Relaxed structures from a DFT study of La in place of Zr paired with a vacancy of O at the 180° domain wall on (010) in polar orthorhombic (Pca21) ZrO2

They can include metastable forms and reference structures, such as a clean host or a free molecule. Learned potentials proposed many of the starting structures, and made any amorphous part.

The defect with the wall at one place (LaO175Zr87, charge +1), relaxed in r2SCAN+rVV10:
263
Lattice="5.0826 5.2714 0 -5.0826 5.2714 0 0.0003 -0.0006 55.8337" pbc="T T T"
O -1.262 1.537 0.061
O -3.806 6.327 0.067
O 1.277 6.327 0.067
O -1.262 6.809 0.061
Zr 0.031 2.641 1.252
Zr -2.498 5.237 1.252
Zr 2.584 5.237 1.252
Zr 0.031 7.913 1.252
O 1.284 1.626 2.533
O -1.248 3.668 2.529
O -3.791 4.229 2.528
O 1.291 4.229 2.528
O -1.255 6.271 2.527
O 3.827 6.271 2.527
O 1.284 6.898 2.533
O -1.248 8.94 2.529
Zr -2.545 2.658 3.797
Zr 2.538 2.658 3.797
Zr 0.008 5.258 3.798
Zr 0.008 10.529 3.798
O -1.239 1.571 4.99
O -3.782 6.359 4.997
O 1.3 6.359 4.997
O -1.239 6.842 4.99
O 1.392 3.762 5.14
O -1.148 4.169 5.146
O 3.935 4.169 5.146
O 1.392 9.034 5.14
Zr 0.088 2.542 6.269
Zr -2.447 5.397 6.269
Zr 2.635 5.397 6.269
Zr 0.088 7.813 6.269
O -0.714 0.768 7.309
O 1.829 1.91 7.307
O -0.714 6.039 7.309
O 1.829 7.181 7.307
O -0.755 3.414 7.905
O -3.297 4.536 7.905
O 1.785 4.536 7.905
O -0.755 8.685 7.905
Zr -2.512 2.805 8.944
Zr 2.57 2.805 8.944
Zr 0.03 5.147 8.947
Zr 0.03 10.418 8.947
O -1.23 1.455 9.963
O -3.772 6.502 9.964
O 1.31 6.502 9.964
O -1.23 6.726 9.963
O 1.322 3.871 10.323
O -1.22 4.086 10.323
O 3.863 4.086 10.324
O 1.322 9.142 10.323
Zr 0.038 2.506 11.309
Zr -2.502 5.455 11.307
Zr 2.58 5.455 11.307
Zr 0.038 7.778 11.309
O -0.675 0.733 12.323
O 1.868 1.961 12.322
O -0.674 6.004 12.322
O 1.868 7.232 12.322
O -0.668 3.364 13.026
O -3.211 4.603 13.026
O 1.872 4.604 13.026
O -0.669 8.636 13.026
Zr -2.508 2.83 14.002
Zr 2.574 2.83 14
Zr 0.034 5.141 14.002
Zr 0.034 10.412 14.002
O -1.239 1.445 15.01
O -3.781 6.53 15.007
O 1.302 6.53 15.009
O -1.239 6.716 15.007
O 1.318 3.892 15.395
O -1.224 4.085 15.394
O 3.858 4.085 15.395
O 1.318 9.162 15.395
Zr 0.032 2.512 16.353
Zr -2.51 5.469 16.35
Zr 2.572 5.467 16.351
Zr 0.028 7.783 16.352
O -0.679 0.745 17.378
O 1.868 1.971 17.372
O -0.68 6.014 17.376
O 1.858 7.235 17.38
O -0.658 3.374 18.08
O -3.204 4.614 18.08
O 1.886 4.618 18.086
O -0.657 8.637 18.084
Zr -2.5 2.843 19.039
Zr 0.05 5.158 19.047
Zr 0.043 10.421 19.046
Zr 2.584 2.832 19.051
O -1.239 1.467 20.07
O -3.778 6.527 20.057
O 1.312 6.538 20.092
O -1.232 6.732 20.081
O 1.33 3.892 20.445
O -1.212 4.112 20.43
O 3.871 4.108 20.444
O 1.335 9.153 20.455
Zr 0.018 2.541 21.398
Zr -2.51 5.458 21.401
Zr 2.586 5.477 21.394
Zr 0.036 7.8 21.426
O 1.796 1.933 22.427
O -0.732 0.797 22.462
O -0.748 6.057 22.482
O 1.785 7.178 22.563
O -0.695 3.413 23.102
O -3.216 4.585 23.126
O 1.878 4.595 23.098
O -0.658 8.673 23.11
Zr 2.594 2.795 24.038
Zr -4.973 5.242 24.081
Zr 0.142 5.204 24.074
Zr -2.462 2.839 24.158
O -3.691 6.514 25.127
O -1.23 6.76 25.193
O -1.165 1.561 25.265
O 1.323 3.757 25.367
O -1.168 4.235 25.405
O 3.897 4.198 25.369
O 1.298 6.553 25.389
O -3.719 3.93 25.579
Zr -2.414 5.532 26.41
Zr 2.58 5.29 26.522
Zr -0.097 7.98 26.518
Zr -0.075 2.787 26.652
O 1.034 4.606 27.647
O 1.314 1.557 27.747
O 3.556 3.736 27.774
O -1.129 6.447 27.803
O -1.403 3.826 27.936
O 3.524 6.533 27.855
O 1.064 8.298 28.101
La 0.009 10.418 29.14
Zr -0.087 5.173 29.244
Zr -2.448 7.778 29.258
Zr -2.453 2.608 29.35
O 1.034 3.514 30.107
O 1.481 6.181 30.177
O -1.058 6.735 30.396
O 3.605 3.966 30.525
O -1.361 4.112 30.486
O -3.573 6.358 30.539
O -1.187 1.457 30.6
O 1.283 8.894 30.655
Zr 0.078 2.615 31.744
Zr 2.577 5.3 31.757
Zr -0.093 7.899 31.828
Zr -2.595 5.132 31.853
O 1.111 4.262 32.743
O 1.283 6.829 32.941
O -1.344 3.568 32.967
O -1.286 6.273 33.042
O -1.384 8.897 33.03
O 1.237 1.559 33.111
O -3.905 4.205 33.09
O 3.77 6.238 33.136
Zr 0.029 5.215 34.277
Zr 2.559 7.798 34.325
Zr 0.005 0.011 34.404
Zr -2.48 7.756 34.376
O 1.243 3.67 35.375
O -1.287 4.115 35.448
O 3.799 4.114 35.513
O 1.246 6.314 35.547
O 1.265 8.917 35.526
O -1.289 6.687 35.646
O -1.315 1.455 35.677
O -3.842 6.352 35.692
Zr -0.026 2.707 36.786
Zr -2.573 5.064 36.81
Zr 2.488 5.118 36.796
Zr -0.057 7.968 36.818
O -1.775 3.315 37.801
O 0.734 4.486 37.755
O -1.819 8.586 37.793
O 0.749 9.74 37.821
O 0.795 1.832 38.412
O -1.724 5.981 38.397
O 3.345 5.964 38.409
O 0.839 7.07 38.375
Zr 0.021 0.098 39.484
Zr 0.023 5.362 39.473
Zr -2.525 7.701 39.482
Zr 2.57 7.702 39.481
O 1.263 3.792 40.442
O -1.274 4.015 40.452
O 3.807 4.013 40.452
O 1.268 9.052 40.456
O -1.258 1.37 40.821
O -3.796 6.435 40.821
O 1.283 6.432 40.806
O -1.251 6.635 40.81
Zr 0.01 2.747 41.841
Zr -2.531 5.058 41.842
Zr 2.55 5.062 41.84
Zr 0.007 8.014 41.838
O -1.825 3.283 42.813
O 0.713 4.526 42.808
O -1.832 8.552 42.808
O 0.712 9.796 42.812
O 0.728 1.883 43.516
O -1.811 5.93 43.514
O 3.269 5.927 43.516
O 0.732 7.152 43.513
Zr 0.02 0.114 44.533
Zr 0.02 5.386 44.533
Zr -2.522 7.7 44.534
Zr 2.561 7.7 44.535
O 1.276 3.813 45.497
O -1.265 4.006 45.497
O 3.817 4.005 45.496
O 1.276 9.083 45.498
O -1.254 1.367 45.884
O -3.795 6.451 45.884
O 1.287 6.451 45.883
O -1.253 6.638 45.882
Zr 0.016 2.756 46.883
Zr -2.525 5.066 46.885
Zr 2.558 5.066 46.885
Zr 0.016 8.027 46.883
O -1.821 3.294 47.866
O -4.364 4.531 47.866
O 0.719 4.531 47.866
O -1.821 8.565 47.866
O 0.721 1.893 48.569
O -1.821 5.935 48.569
O 3.261 5.935 48.57
O 0.721 7.165 48.569
Zr 0.009 0.119 49.577
Zr 0.009 5.39 49.577
Zr -2.533 7.713 49.578
Zr 2.549 7.713 49.578
O 1.269 3.811 50.568
O -1.273 4.025 50.568
O 3.81 4.025 50.568
O 1.269 9.082 50.568
O -1.266 1.395 50.928
O -3.808 6.441 50.928
O 1.275 6.441 50.928
O -1.266 6.666 50.928
Zr 0.016 2.75 51.938
Zr -2.524 5.091 51.941
Zr 2.559 5.091 51.941
Zr 0.016 8.021 51.938
O -1.737 3.362 52.987
O -4.279 4.481 52.988
O 0.804 4.481 52.988
O -1.737 8.633 52.987
O 0.756 1.858 53.582
O -1.787 5.986 53.584
O 3.296 5.986 53.584
O 0.756 7.129 53.582
Zr -0.045 0.084 54.616
Zr -0.045 5.355 54.616
Zr -2.593 7.771 54.616
Zr 2.49 7.771 54.616
O 1.196 3.729 55.747
O 1.196 9 55.747
O -1.344 4.133 55.752
O 3.738 4.133 55.752
